Relaxed structures from a DFT study of S substituting for Si at the metastable form of the coincidence interface of C54 TiSi2(001) with N-terminated wurtzite AlN(000-1)

They can include metastable forms and reference structures, such as a clean host or a free molecule. Learned potentials proposed many of the starting structures, and made any amorphous part.

A periodic cell (Al36N36SSi53Ti27), relaxed in r2SCAN with the first 30 atoms held:
153
Lattice="9.5153 0 0 4.7153 8.2648 0 0.8578 1.5843 25.1035" pbc="T T T"
N 3.264 2.288 20.747
N 4.846 5.055 20.742
N 11.171 5.067 20.727
N 8.016 5.071 20.821
N 9.573 7.799 20.839
N 6.41 7.801 20.876
N 6.425 2.31 20.958
N 9.617 2.317 20.951
N 12.746 7.788 20.97
Al 4.761 3.267 21.393
Al 11.278 3.281 21.377
Al 6.401 5.943 21.395
Al 12.765 5.861 21.38
Al 9.617 5.959 21.353
Al 7.999 8.756 21.404
Al 8.016 3.275 21.486
Al 11.121 8.715 21.503
Al 14.354 8.726 21.539
Si 3.304 4.128 23.579
Ti 5.778 2.685 23.942
Si 5.774 5.519 23.864
Si 10.285 5.495 23.869
Si 7.996 9.505 23.86
Ti 10.445 2.698 23.997
Si 8.1 3.957 23.974
Ti 8.064 6.863 24.004
Ti 12.829 6.898 23.989
Si 5.597 8.288 24.005
Si 10.604 8.311 23.977
Si 12.884 9.576 24.112
Si 3.612 1.808 0.903
Ti 10.813 3.193 0.857
Si 1.366 0.463 0.966
Si 6.07 0.453 1.011
Si 8.414 1.8 1.014
Ti 6.047 3.202 0.966
Si 3.707 4.59 0.964
Si 8.468 4.594 0.976
Si 5.982 5.938 0.996
Si 10.76 5.931 1.006
Ti 8.396 7.325 0.955
Ti 13.17 7.323 1.108
Si 3.705 0.486 3.078
Si 1.249 1.823 3.078
Si 6.011 1.814 3.116
Ti 3.663 3.188 3.103
Ti 8.412 3.211 3.127
Si 6.064 4.594 3.122
Si 10.83 4.556 3.087
Si 8.364 5.948 3.111
Ti 6.011 7.341 3.12
Ti 10.786 7.319 3.132
Si 8.459 0.483 3.16
Si 3.616 5.896 3.163
Ti 2.479 1.146 5.237
Si 4.877 2.531 5.237
Si 9.648 2.515 5.233
Si 2.441 3.881 5.242
Si 7.193 3.895 5.24
Ti 9.598 5.264 5.226
Si 9.535 8.029 5.199
Ti 7.229 1.143 5.256
Ti 4.846 5.273 5.276
Si 7.239 6.683 5.252
Si 12.006 6.662 5.273
Si 4.785 8.01 5.255
Si 9.534 3.863 7.338
Si 9.53 6.702 7.291
Ti 4.842 1.1 7.355
Ti 9.658 1.135 7.4
Si 2.497 2.549 7.368
Si 7.231 2.54 7.367
Si 4.831 3.853 7.38
Ti 7.172 5.306 7.38
Ti 11.951 5.276 7.429
Si 4.824 6.727 7.4
Si 7.125 8.003 7.402
Si 11.943 8.035 7.397
Si 8.384 1.837 9.398
Si 3.659 1.888 9.416
Si 8.372 4.568 9.436
S 10.763 5.937 9.408
Ti 10.752 3.236 9.481
Si 3.892 4.635 9.515
Si 10.687 8.739 9.52
Ti 6.099 3.196 9.566
Si 5.927 6.108 9.556
Ti 8.332 7.264 9.566
Ti 12.981 7.334 9.701
Si 6.028 8.606 9.735
Ti 4.195 3.161 11.498
Ti 9.695 5.664 11.475
Si 9.363 0.814 11.608
Si 6.928 0.979 11.579
Ti 8.333 3.223 11.553
Si 7.021 5.456 11.566
Si 8.107 8.896 11.583
Si 12.514 5.578 11.76
Si 11.254 3.515 11.931
N 6.457 5.908 13.338
N 11.204 8.754 13.343
N 7.991 8.683 13.428
N 14.362 8.691 13.404
N 4.827 3.189 13.509
N 9.639 5.995 13.534
N 12.794 5.963 13.547
N 8.059 3.185 13.612
N 11.158 3.207 13.702
Al 6.418 7.731 13.938
Al 6.437 2.325 14.011
Al 4.874 5.012 13.993
Al 8.071 5.026 14.003
Al 9.622 7.806 13.969
Al 12.765 7.799 13.994
Al 9.588 2.245 14.107
Al 3.27 2.264 14.053
Al 11.174 5.087 14.117
N 3.27 2.265 15.949
N 6.443 2.276 15.923
N 4.864 5.048 15.909
N 8.019 5.05 15.925
N 6.407 7.784 15.861
N 9.609 7.831 15.887
N 12.759 7.819 15.896
N 9.61 2.248 15.985
N 11.195 5.056 15.993
Al 4.866 3.199 16.459
Al 8.022 3.202 16.483
Al 11.191 3.194 16.482
Al 6.441 5.965 16.472
Al 9.591 5.99 16.461
Al 12.792 5.985 16.469
Al 7.996 8.698 16.465
Al 11.181 8.733 16.507
Al 14.345 8.698 16.519
N 4.87 3.206 18.361
N 8.024 3.207 18.412
N 11.186 3.204 18.374
N 6.436 5.982 18.363
N 9.588 5.989 18.354
N 12.784 5.996 18.362
N 7.991 8.702 18.362
N 11.183 8.728 18.424
N 14.339 8.714 18.431
Al 3.271 2.285 18.879
Al 4.851 5.052 18.88
Al 8.017 5.058 18.921
Al 11.183 5.06 18.854
Al 9.582 7.805 18.94
Al 6.44 2.302 18.992
Al 9.617 2.296 18.991
Al 6.416 7.797 18.972
Al 12.761 7.798 19.015

A periodic cell (Al36N36SSi53Ti27), relaxed in r2SCAN with the first 30 atoms held:
153
Lattice="9.5153 0 0 4.7153 8.2648 0 0.8578 1.5843 25.1035" pbc="T T T"
N 3.264 2.288 20.747
N 4.846 5.055 20.742
N 11.171 5.067 20.727
N 8.016 5.071 20.821
N 9.573 7.799 20.839
N 6.41 7.801 20.876
N 6.425 2.31 20.958
N 9.617 2.317 20.951
N 12.746 7.788 20.97
Al 4.761 3.267 21.393
Al 11.278 3.281 21.377
Al 6.401 5.943 21.395
Al 12.765 5.861 21.38
Al 9.617 5.959 21.353
Al 7.999 8.756 21.404
Al 8.016 3.275 21.486
Al 11.121 8.715 21.503
Al 14.354 8.726 21.539
Si 3.304 4.128 23.579
Ti 5.778 2.685 23.942
Si 5.774 5.519 23.864
Si 10.285 5.495 23.869
Si 7.996 9.505 23.86
Ti 10.445 2.698 23.997
Si 8.1 3.957 23.974
Ti 8.064 6.863 24.004
Ti 12.829 6.898 23.989
Si 5.597 8.288 24.005
Si 10.604 8.311 23.977
Si 12.884 9.576 24.112
Si 3.621 1.797 0.91
Ti 10.819 3.187 0.858
Si 6.078 0.446 1.012
Si 1.373 0.45 0.963
Si 8.421 1.793 1.016
Ti 6.053 3.196 0.969
Si 3.713 4.586 0.962
Si 8.474 4.589 0.974
Si 5.987 5.932 1
Si 10.768 5.926 1.008
Ti 8.402 7.319 0.956
Ti 13.175 7.317 1.106
Si 3.741 0.474 3.087
Si 1.287 1.81 3.075
Si 6.035 1.803 3.127
Ti 3.697 3.176 3.1
Ti 8.435 3.206 3.124
Si 10.858 4.543 3.084
Si 6.092 4.586 3.128
Si 8.385 5.938 3.114
Ti 6.04 7.331 3.128
Ti 10.808 7.314 3.135
Si 8.482 0.473 3.157
Si 3.643 5.887 3.159
Ti 2.516 1.119 5.24
Si 4.917 2.525 5.25
Si 9.674 2.473 5.203
Si 2.479 3.852 5.23
Ti 9.631 5.258 5.217
Si 9.557 7.998 5.233
Ti 7.263 1.135 5.262
Si 7.222 3.886 5.263
Ti 4.87 5.256 5.275
Si 7.275 6.658 5.278
Si 12.033 6.658 5.253
Si 4.819 8.005 5.257
Si 9.704 3.828 7.253
Ti 12.032 5.25 7.348
Si 9.69 6.671 7.342
Ti 4.918 1.095 7.38
Ti 9.719 1.138 7.405
Si 2.579 2.52 7.372
Si 7.29 2.517 7.367
Si 4.889 3.864 7.398
Si 4.881 6.716 7.381
Si 7.208 7.985 7.42
Si 11.982 7.997 7.424
Ti 7.259 5.272 7.469
Si 8.397 1.752 9.395
Si 3.769 1.913 9.418
Si 10.922 6.011 9.437
Ti 10.746 3.23 9.471
S 8.5 4.622 9.531
Si 3.798 4.67 9.496
Ti 6.168 3.273 9.565
Si 5.888 6.133 9.574
Ti 8.339 7.204 9.577
Si 10.706 8.532 9.565
Ti 13.13 7.397 9.697
Si 6.068 8.629 9.761
Ti 4.154 3.205 11.473
Ti 8.299 3.236 11.524
Ti 9.611 5.647 11.51
Si 9.348 0.822 11.63
Si 6.926 0.985 11.578
Si 6.929 5.473 11.629
Si 8.073 8.938 11.562
Si 12.389 5.632 11.713
Si 11.186 3.546 11.92
N 11.178 8.772 13.345
N 6.402 5.925 13.362
N 7.962 8.698 13.415
N 14.338 8.708 13.422
N 4.788 3.217 13.494
N 12.746 5.986 13.513
N 8.028 3.202 13.589
N 9.59 6.01 13.556
N 11.134 3.215 13.693
Al 6.392 7.754 13.948
Al 3.243 2.277 14.044
Al 6.404 2.345 13.998
Al 4.817 5.033 13.997
Al 8.029 5.035 14.018
Al 9.591 7.825 13.965
Al 12.737 7.815 13.991
Al 9.559 2.264 14.101
Al 11.138 5.099 14.103
N 3.248 2.275 15.943
N 6.419 2.292 15.914
N 4.831 5.063 15.908
N 7.991 5.057 15.931
N 6.388 7.795 15.866
N 9.586 7.845 15.886
N 12.736 7.829 15.895
N 9.585 2.263 15.981
N 11.173 5.066 15.985
Al 4.842 3.21 16.456
Al 7.998 3.21 16.488
Al 11.17 3.205 16.477
Al 6.415 5.975 16.473
Al 9.57 6.001 16.455
Al 12.764 5.997 16.473
Al 7.978 8.711 16.467
Al 11.159 8.746 16.501
Al 14.324 8.71 16.516
N 4.857 3.213 18.358
N 8.011 3.212 18.414
N 11.174 3.21 18.371
N 6.421 5.987 18.363
N 9.575 5.995 18.351
N 12.769 6.003 18.364
N 7.98 8.708 18.363
N 11.171 8.736 18.42
N 14.327 8.721 18.429
Al 3.26 2.291 18.879
Al 4.838 5.058 18.88
Al 8.005 5.064 18.919
Al 11.171 5.065 18.854
Al 9.572 7.81 18.939
Al 6.428 2.307 18.992
Al 9.606 2.301 18.99
Al 6.405 7.803 18.972
Al 12.749 7.804 19.014

A slab (Al36N36SSi53Ti27, net moment 5 μB), relaxed in r2SCAN with the first 30 atoms held:
153
Lattice="9.5153 0 0 4.7153 8.2648 0 0 0 36.88" pbc="T T F"
N 11.171 5.067 13.536
N 3.264 2.288 13.556
N 4.846 5.055 13.551
N 8.016 5.071 13.63
N 9.573 7.799 13.648
N 6.41 7.801 13.685
N 6.425 2.31 13.767
N 9.617 2.317 13.761
N 12.746 7.788 13.779
Al 3.284 0.491 14.213
Al 4.761 3.267 14.203
Al 11.278 3.281 14.186
Al 6.401 5.943 14.205
Al 12.765 5.861 14.19
Al 9.617 5.959 14.163
Al 6.406 0.45 14.312
Al 9.639 0.461 14.348
Al 8.016 3.275 14.295
Si 3.304 4.128 16.388
Si 3.281 1.24 16.669
Si 5.774 5.519 16.674
Si 10.285 5.495 16.679
Si 0.882 0.023 16.814
Si 5.889 0.046 16.786
Ti 5.778 2.685 16.751
Ti 10.445 2.698 16.806
Si 8.1 3.957 16.783
Ti 8.064 6.863 16.813
Ti 12.829 6.898 16.798
Si 8.169 1.311 16.921
N 3.279 0.467 6.528
N 8.025 3.222 6.5
N 12.767 5.977 6.545
N 6.453 0.467 6.555
N 9.625 0.472 6.556
N 4.849 3.221 6.575
N 11.194 3.221 6.565
N 6.425 5.976 6.56
N 9.597 5.973 6.577
Al 3.225 2.26 6.865
Al 6.496 2.332 6.88
Al 9.592 2.357 6.859
Al 7.98 5.006 6.864
Al 11.238 5.039 6.868
Al 4.816 5.105 6.871
Al 6.461 7.809 6.862
Al 9.531 7.844 6.881
Al 12.756 7.755 6.882
N 3.282 2.315 8.841
N 6.425 2.283 8.828
N 9.604 2.274 8.834
N 4.851 5.032 8.841
N 8.019 5.063 8.835
N 11.156 5.06 8.845
N 6.374 7.817 8.83
N 9.612 7.805 8.83
N 12.752 7.849 8.829
Al 3.274 0.463 9.231
Al 12.764 5.986 9.218
Al 6.458 0.47 9.344
Al 9.615 0.472 9.348
Al 4.858 3.212 9.316
Al 8.025 3.212 9.264
Al 11.183 3.213 9.251
Al 6.425 5.982 9.272
Al 9.59 5.978 9.311
N 3.276 0.451 11.196
N 4.869 3.21 11.234
N 11.181 3.212 11.205
N 6.431 5.987 11.212
N 9.585 5.987 11.223
N 12.77 5.998 11.188
N 6.461 0.472 11.289
N 9.614 0.469 11.295
N 8.021 3.212 11.253
Al 11.183 5.06 11.629
Al 3.262 2.289 11.653
Al 4.843 5.064 11.651
Al 8.007 5.061 11.694
Al 6.417 7.807 11.734
Al 9.57 7.812 11.715
Al 6.439 2.308 11.765
Al 9.615 2.31 11.755
Al 12.756 7.797 11.775
Si 4.469 3.387 18.816
Ti 11.668 4.773 18.779
Ti 4.541 0.64 18.871
Si 2.231 2.041 18.875
Si 6.929 2.03 18.921
Si 9.27 3.38 18.927
Ti 6.904 4.779 18.886
Si 4.565 6.164 18.871
Si 9.326 6.167 18.888
Si 6.841 7.52 18.906
Si 11.615 7.512 18.917
Ti 9.311 0.638 19.021
Ti 6.934 0.633 21.045
Ti 2.159 0.653 21.037
Si 4.571 2.059 21.001
Si 2.112 3.396 21.002
Si 6.877 3.385 21.036
Ti 4.535 4.761 21.015
Ti 9.281 4.788 21.046
Si 11.704 6.132 21.004
Si 6.938 6.17 21.041
Si 9.234 7.525 21.026
Si 9.321 2.057 21.075
Si 4.487 7.474 21.071
Si 5.693 1.33 23.128
Ti 10.462 6.819 23.136
Si 0.947 1.335 23.169
Ti 3.35 2.72 23.158
Ti 8.102 2.729 23.174
Si 5.759 4.106 23.163
Si 10.525 4.095 23.169
Si 3.304 5.437 23.154
Si 8.051 5.441 23.182
Ti 5.71 6.83 23.18
Si 8.103 8.231 23.155
Si 12.862 8.221 23.161
Si 10.456 8.239 25.212
Si 3.304 1.328 25.278
Si 8.072 1.321 25.278
Ti 5.724 2.689 25.288
Ti 10.459 2.71 25.328
Si 3.342 4.114 25.342
Si 5.719 5.412 25.316
Si 10.463 5.446 25.315
Ti 12.871 6.831 25.287
Ti 8.075 6.852 25.308
Si 5.695 8.26 25.268
Si 8.133 4.115 25.355
Si 11.597 7.629 27.27
Ti 4.51 0.607 27.37
Ti 9.268 0.64 27.431
Si 6.989 1.937 27.396
Si 4.568 3.448 27.377
Si 9.363 6.17 27.438
Si 6.758 7.617 27.446
Si 2.149 1.867 27.467
Si 9.249 3.35 27.505
Si 4.695 6.197 27.45
Ti 6.942 4.835 27.603
Ti 11.703 4.922 27.575
Si 3.902 2.134 29.295
Si 12.966 6.988 29.332
Si 8.088 7.089 29.283
Si 11.171 3.119 29.515
Ti 4.554 4.653 29.544
Ti 10.49 7.527 29.474
Ti 9.191 4.755 29.563
S 6.833 4.411 30.072
Si 11.617 5.334 30.347

A slab (Al36N36Si54Ti27, net moment 5 μB), relaxed in r2SCAN with the first 30 atoms held:
153
Lattice="9.5153 0 0 4.7153 8.2648 0 0 0 36.88" pbc="T T F"
N 11.171 5.067 13.536
N 3.264 2.288 13.556
N 4.846 5.055 13.551
N 8.016 5.071 13.63
N 9.573 7.799 13.648
N 6.41 7.801 13.685
N 6.425 2.31 13.767
N 9.617 2.317 13.761
N 12.746 7.788 13.779
Al 3.284 0.491 14.213
Al 4.761 3.267 14.203
Al 11.278 3.281 14.186
Al 6.401 5.943 14.205
Al 12.765 5.861 14.19
Al 9.617 5.959 14.163
Al 6.406 0.45 14.312
Al 9.639 0.461 14.348
Al 8.016 3.275 14.295
Si 3.304 4.128 16.388
Si 3.281 1.24 16.669
Si 5.774 5.519 16.674
Si 10.285 5.495 16.679
Si 0.882 0.023 16.814
Si 5.889 0.046 16.786
Ti 5.778 2.685 16.751
Ti 10.445 2.698 16.806
Si 8.1 3.957 16.783
Ti 8.064 6.863 16.813
Ti 12.829 6.898 16.798
Si 8.169 1.311 16.921
N 3.279 0.467 6.528
N 8.025 3.222 6.5
N 12.767 5.977 6.546
N 6.453 0.467 6.555
N 9.625 0.472 6.556
N 4.849 3.221 6.576
N 11.194 3.221 6.564
N 6.425 5.976 6.559
N 9.597 5.973 6.577
Al 3.225 2.26 6.865
Al 6.496 2.332 6.88
Al 9.592 2.357 6.859
Al 7.98 5.006 6.864
Al 11.238 5.039 6.868
Al 4.816 5.105 6.871
Al 6.461 7.81 6.862
Al 9.531 7.844 6.881
Al 12.756 7.755 6.882
N 3.281 2.315 8.842
N 6.425 2.283 8.828
N 9.604 2.274 8.834
N 4.851 5.032 8.841
N 8.019 5.063 8.835
N 11.156 5.059 8.845
N 6.374 7.817 8.83
N 9.612 7.805 8.83
N 12.752 7.849 8.829
Al 3.274 0.463 9.231
Al 12.764 5.986 9.218
Al 6.458 0.47 9.345
Al 9.615 0.472 9.348
Al 4.858 3.212 9.316
Al 8.025 3.212 9.264
Al 11.183 3.213 9.251
Al 6.425 5.982 9.273
Al 9.59 5.978 9.311
N 3.276 0.451 11.196
N 4.869 3.21 11.234
N 11.181 3.212 11.205
N 6.431 5.987 11.212
N 9.585 5.987 11.223
N 12.771 5.998 11.188
N 6.461 0.472 11.289
N 9.614 0.469 11.295
N 8.021 3.211 11.253
Al 11.183 5.06 11.629
Al 3.262 2.289 11.653
Al 4.843 5.064 11.65
Al 8.007 5.061 11.694
Al 6.417 7.807 11.734
Al 9.57 7.811 11.715
Al 6.439 2.308 11.765
Al 9.615 2.309 11.755
Al 12.756 7.797 11.775
Si 4.468 3.387 18.816
Ti 11.667 4.773 18.78
Ti 4.54 0.64 18.871
Si 2.231 2.043 18.876
Si 6.93 2.031 18.92
Si 9.269 3.379 18.927
Ti 6.904 4.779 18.885
Si 4.564 6.163 18.871
Si 9.326 6.167 18.888
Si 6.841 7.52 18.906
Si 11.615 7.512 18.918
Ti 9.312 0.638 19.021
Ti 6.936 0.633 21.046
Ti 2.161 0.653 21.037
Si 4.571 2.06 21.002
Si 2.112 3.396 21.006
Si 6.878 3.387 21.033
Ti 4.534 4.762 21.015
Ti 9.283 4.787 21.048
Si 11.705 6.131 21.008
Si 6.937 6.169 21.038
Si 9.236 7.527 21.027
Si 9.326 2.054 21.075
Si 4.488 7.473 21.07
Si 5.693 1.328 23.128
Ti 10.463 6.82 23.136
Si 0.948 1.326 23.175
Ti 3.35 2.723 23.161
Ti 8.103 2.726 23.165
Si 5.757 4.11 23.159
Si 10.522 4.101 23.18
Si 3.303 5.44 23.166
Si 8.054 5.446 23.175
Ti 5.712 6.834 23.179
Si 8.105 8.232 23.153
Si 12.866 8.218 23.165
Si 10.469 8.233 25.215
Si 3.317 1.331 25.275
Si 8.08 1.323 25.271
Ti 5.723 2.698 25.278
Ti 10.482 2.699 25.329
Si 8.128 4.113 25.33
Si 5.701 5.422 25.308
Si 10.454 5.46 25.341
Ti 12.851 6.843 25.313
Ti 8.076 6.852 25.31
Si 5.716 8.246 25.289
Si 3.341 4.107 25.357
Ti 4.527 0.599 27.345
Si 11.573 7.693 27.332
Ti 9.282 0.657 27.43
Si 7.003 1.987 27.376
Si 4.607 3.433 27.402
Si 9.25 3.38 27.441
Si 2.187 1.826 27.499
Ti 6.915 4.817 27.546
Si 4.681 6.206 27.458
Si 9.281 6.175 27.476
Si 6.789 7.576 27.476
Ti 11.702 4.947 27.577
Si 4.037 2.069 29.319
Si 12.878 7.034 29.321
Si 1.87 3.151 29.539
Si 7.789 6.683 29.469
Ti 10.28 7.43 29.472
Ti 9.287 4.624 29.589
Ti 4.433 4.664 29.553
Si 6.861 4.612 30.208
Si 11.607 5.382 30.394

A slab (Al36N36SSi53Ti27, net moment 0.9 μB), relaxed in r2SCAN with the first 30 atoms held:
153
Lattice="9.5153 0 0 4.7153 8.2648 0 0 0 36.88" pbc="T T F"
N 11.171 5.067 13.536
N 3.264 2.288 13.556
N 4.846 5.055 13.551
N 8.016 5.071 13.63
N 9.573 7.799 13.648
N 6.41 7.801 13.685
N 6.425 2.31 13.767
N 9.617 2.317 13.761
N 12.746 7.788 13.779
Al 3.284 0.491 14.213
Al 4.761 3.267 14.203
Al 11.278 3.281 14.186
Al 6.401 5.943 14.205
Al 12.765 5.861 14.19
Al 9.617 5.959 14.163
Al 6.406 0.45 14.312
Al 9.639 0.461 14.348
Al 8.016 3.275 14.295
Si 3.304 4.128 16.388
Si 3.281 1.24 16.669
Si 5.774 5.519 16.674
Si 10.285 5.495 16.679
Si 0.882 0.023 16.814
Si 5.889 0.046 16.786
Ti 5.778 2.685 16.751
Ti 10.445 2.698 16.806
Si 8.1 3.957 16.783
Ti 8.064 6.863 16.813
Ti 12.829 6.898 16.798
Si 8.169 1.311 16.921
S 4.835 1.388 5.446
N 3.542 0.628 6.295
N 6.139 0.646 6.252
N 4.845 2.891 6.286
N 9.632 0.488 6.45
N 6.446 5.968 6.492
N 12.752 5.962 6.502
N 8.038 3.228 6.581
N 11.179 3.232 6.626
N 9.598 5.965 6.631
Al 4.843 5.148 6.772
Al 6.343 7.774 6.755
Al 12.867 7.753 6.776
Al 9.62 2.294 6.856
Al 8.019 5.063 6.859
Al 11.178 5.055 6.868
Al 3.157 2.363 7.039
Al 6.536 2.352 7.023
Al 9.587 7.697 7.026
N 4.842 4.985 8.738
N 6.454 7.846 8.73
N 12.706 7.85 8.733
N 3.283 2.286 8.898
N 6.437 2.284 8.881
N 9.587 2.29 8.865
N 8.004 5.027 8.872
N 11.184 5.053 8.892
N 9.592 7.838 8.888
Al 9.62 0.467 9.228
Al 6.427 5.975 9.181
Al 12.768 5.98 9.181
Al 8.036 3.216 9.331
Al 11.163 3.222 9.263
Al 9.588 5.956 9.252
Al 3.274 0.454 9.361
Al 6.464 0.463 9.385
Al 4.862 3.213 9.357
N 9.616 0.454 11.239
N 4.869 3.216 11.25
N 11.18 3.208 11.22
N 6.416 5.995 11.166
N 9.582 5.986 11.208
N 12.787 6.004 11.168
N 3.269 0.448 11.254
N 6.469 0.467 11.306
N 8.019 3.208 11.291
Al 11.184 5.066 11.602
Al 3.255 2.298 11.67
Al 9.618 2.293 11.738
Al 4.846 5.076 11.656
Al 8.002 5.072 11.671
Al 6.398 7.797 11.738
Al 9.576 7.794 11.722
Al 6.441 2.307 11.784
Al 12.772 7.792 11.769
Si 4.469 3.389 18.815
Ti 11.665 4.774 18.78
Ti 4.54 0.64 18.869
Si 2.23 2.041 18.874
Si 6.929 2.031 18.921
Si 9.268 3.377 18.926
Ti 6.906 4.779 18.888
Si 4.564 6.163 18.871
Si 9.326 6.17 18.887
Si 6.841 7.519 18.905
Si 11.614 7.513 18.917
Ti 9.31 0.637 19.023
Ti 6.937 0.632 21.047
Ti 2.162 0.652 21.034
Si 4.574 2.057 21
Si 2.111 3.396 20.999
Si 6.881 3.386 21.039
Ti 4.534 4.762 21.016
Ti 9.281 4.788 21.042
Si 11.703 6.134 21.004
Si 6.937 6.168 21.042
Si 9.234 7.529 21.026
Si 9.324 2.054 21.078
Si 4.485 7.476 21.078
Si 5.694 1.334 23.132
Ti 10.46 6.822 23.137
Si 0.952 1.318 23.169
Ti 3.347 2.719 23.152
Ti 8.106 2.722 23.179
Si 5.753 4.102 23.161
Si 10.526 4.099 23.159
Si 3.301 5.439 23.164
Si 8.058 5.442 23.178
Ti 5.711 6.825 23.183
Si 8.101 8.235 23.157
Si 12.862 8.226 23.18
Si 10.448 8.246 25.223
Si 3.312 1.333 25.284
Si 8.05 1.323 25.302
Ti 5.728 2.701 25.287
Ti 10.46 2.697 25.298
Si 3.362 4.107 25.334
Si 5.707 5.405 25.318
Si 10.467 5.437 25.304
Ti 8.082 6.847 25.306
Ti 12.866 6.835 25.313
Si 5.703 8.245 25.279
Si 8.137 4.109 25.351
Si 11.582 7.68 27.29
Ti 4.489 0.569 27.396
Ti 9.27 0.622 27.428
Si 4.5 3.271 27.44
Si 9.251 3.327 27.443
Si 9.368 6.15 27.437
Si 6.786 7.595 27.445
Si 2.146 1.945 27.459
Si 6.905 2.006 27.521
Ti 6.929 4.804 27.533
Si 4.724 6.174 27.475
Ti 11.718 4.921 27.553
Si 7.958 6.687 29.333
Si 12.938 6.98 29.317
Si 5.188 2.109 29.459
Si 2.216 3.183 29.548
Ti 4.499 4.596 29.544
Ti 9.4 4.627 29.515
Ti 10.399 7.487 29.482
Si 11.642 5.357 30.368

A slab (Al36N36Si54Ti27, net moment 5 μB), relaxed in r2SCAN with the first 30 atoms held:
153
Lattice="9.5153 0 0 4.7153 8.2648 0 0 0 36.88" pbc="T T F"
N 11.171 5.067 13.536
N 3.264 2.288 13.556
N 4.846 5.055 13.551
N 8.016 5.071 13.63
N 9.573 7.799 13.648
N 6.41 7.801 13.685
N 6.425 2.31 13.767
N 9.617 2.317 13.761
N 12.746 7.788 13.779
Al 3.284 0.491 14.213
Al 4.761 3.267 14.203
Al 11.278 3.281 14.186
Al 6.401 5.943 14.205
Al 12.765 5.861 14.19
Al 9.617 5.959 14.163
Al 6.406 0.45 14.312
Al 9.639 0.461 14.348
Al 8.016 3.275 14.295
Si 3.304 4.128 16.388
Si 3.281 1.24 16.669
Si 5.774 5.519 16.674
Si 10.285 5.495 16.679
Si 0.882 0.023 16.814
Si 5.889 0.046 16.786
Ti 5.778 2.685 16.751
Ti 10.445 2.698 16.806
Si 8.1 3.957 16.783
Ti 8.064 6.863 16.813
Ti 12.829 6.898 16.798
Si 8.169 1.311 16.921
N 6.451 0.468 6.498
N 11.195 3.222 6.549
N 6.424 5.975 6.537
N 3.283 0.469 6.572
N 9.622 0.467 6.553
N 4.853 3.22 6.563
N 8.018 3.222 6.563
N 9.595 5.977 6.571
N 12.767 5.973 6.578
Al 6.404 2.254 6.863
Al 9.658 2.331 6.886
Al 3.248 2.354 6.872
Al 4.894 5.044 6.87
Al 11.143 5.016 6.871
Al 7.994 5.106 6.865
Al 6.409 7.751 6.881
Al 9.64 7.801 6.862
Al 12.697 7.845 6.88
N 3.277 2.276 8.843
N 6.457 2.308 8.834
N 9.576 2.279 8.832
N 8.014 5.02 8.841
N 4.814 5.056 8.842
N 11.198 5.075 8.848
N 6.398 7.844 8.827
N 9.567 7.826 8.837
N 12.773 7.809 8.828
Al 11.189 3.213 9.22
Al 6.422 5.978 9.227
Al 9.588 5.981 9.248
Al 3.276 0.462 9.322
Al 6.454 0.472 9.27
Al 9.615 0.468 9.35
Al 4.859 3.213 9.264
Al 8.017 3.209 9.343
Al 12.769 5.987 9.316
N 3.272 0.452 11.238
N 4.866 3.211 11.211
N 11.178 3.21 11.19
N 6.43 5.99 11.191
N 9.585 5.985 11.196
N 12.77 5.999 11.233
N 6.463 0.469 11.261
N 9.614 0.469 11.292
N 8.023 3.21 11.288
Al 11.172 5.058 11.628
Al 3.263 2.299 11.654
Al 4.85 5.058 11.651
Al 8.009 5.071 11.687
Al 6.411 7.801 11.743
Al 9.58 7.805 11.704
Al 6.43 2.3 11.752
Al 9.621 2.308 11.766
Al 12.75 7.806 11.78
Si 4.469 3.387 18.814
Ti 11.665 4.773 18.78
Ti 4.54 0.638 18.87
Si 2.229 2.04 18.873
Si 6.929 2.028 18.922
Si 9.269 3.376 18.927
Ti 6.905 4.778 18.888
Si 4.564 6.164 18.871
Si 9.326 6.168 18.887
Si 6.84 7.518 18.906
Si 11.614 7.511 18.917
Ti 9.31 0.636 19.023
Ti 6.937 0.63 21.047
Ti 2.162 0.651 21.033
Si 4.573 2.058 21
Si 2.113 3.392 20.999
Si 6.881 3.382 21.04
Ti 4.535 4.76 21.012
Ti 9.28 4.787 21.042
Si 11.705 6.132 21.004
Si 6.936 6.168 21.044
Si 9.232 7.527 21.026
Si 9.322 2.055 21.078
Si 4.485 7.473 21.078
Si 5.691 1.331 23.127
Ti 10.463 6.82 23.135
Si 0.948 1.315 23.163
Ti 3.347 2.717 23.156
Ti 8.106 2.721 23.186
Si 5.759 4.108 23.157
Si 10.525 4.097 23.152
Si 3.306 5.433 23.16
Si 8.054 5.44 23.181
Ti 5.709 6.826 23.19
Si 8.097 8.232 23.154
Si 12.864 8.225 23.178
Si 10.451 8.239 25.212
Si 3.304 1.323 25.279
Si 8.071 1.331 25.327
Ti 5.715 2.7 25.274
Ti 10.479 2.7 25.283
Si 3.372 4.112 25.339
Si 5.723 5.404 25.326
Si 10.478 5.439 25.297
Ti 12.877 6.825 25.296
Ti 8.082 6.853 25.305
Si 5.693 8.254 25.292
Si 8.127 4.099 25.365
Si 11.595 7.631 27.272
Ti 4.481 0.556 27.38
Si 6.787 1.908 27.413
Si 9.424 3.438 27.402
Si 9.373 6.157 27.429
Si 6.775 7.617 27.442
Ti 9.25 0.653 27.498
Si 2.173 1.937 27.464
Si 4.519 3.294 27.45
Si 4.732 6.169 27.458
Ti 6.959 4.773 27.57
Ti 11.723 4.905 27.558
Si 8.071 2.616 29.186
Si 7.958 6.728 29.316
Si 12.967 6.991 29.298
Si 4.645 2.029 29.538
Si 2.273 3.162 29.547
Ti 4.577 4.619 29.545
Ti 10.419 7.473 29.466
Ti 9.404 4.699 29.573
Si 11.716 5.352 30.389
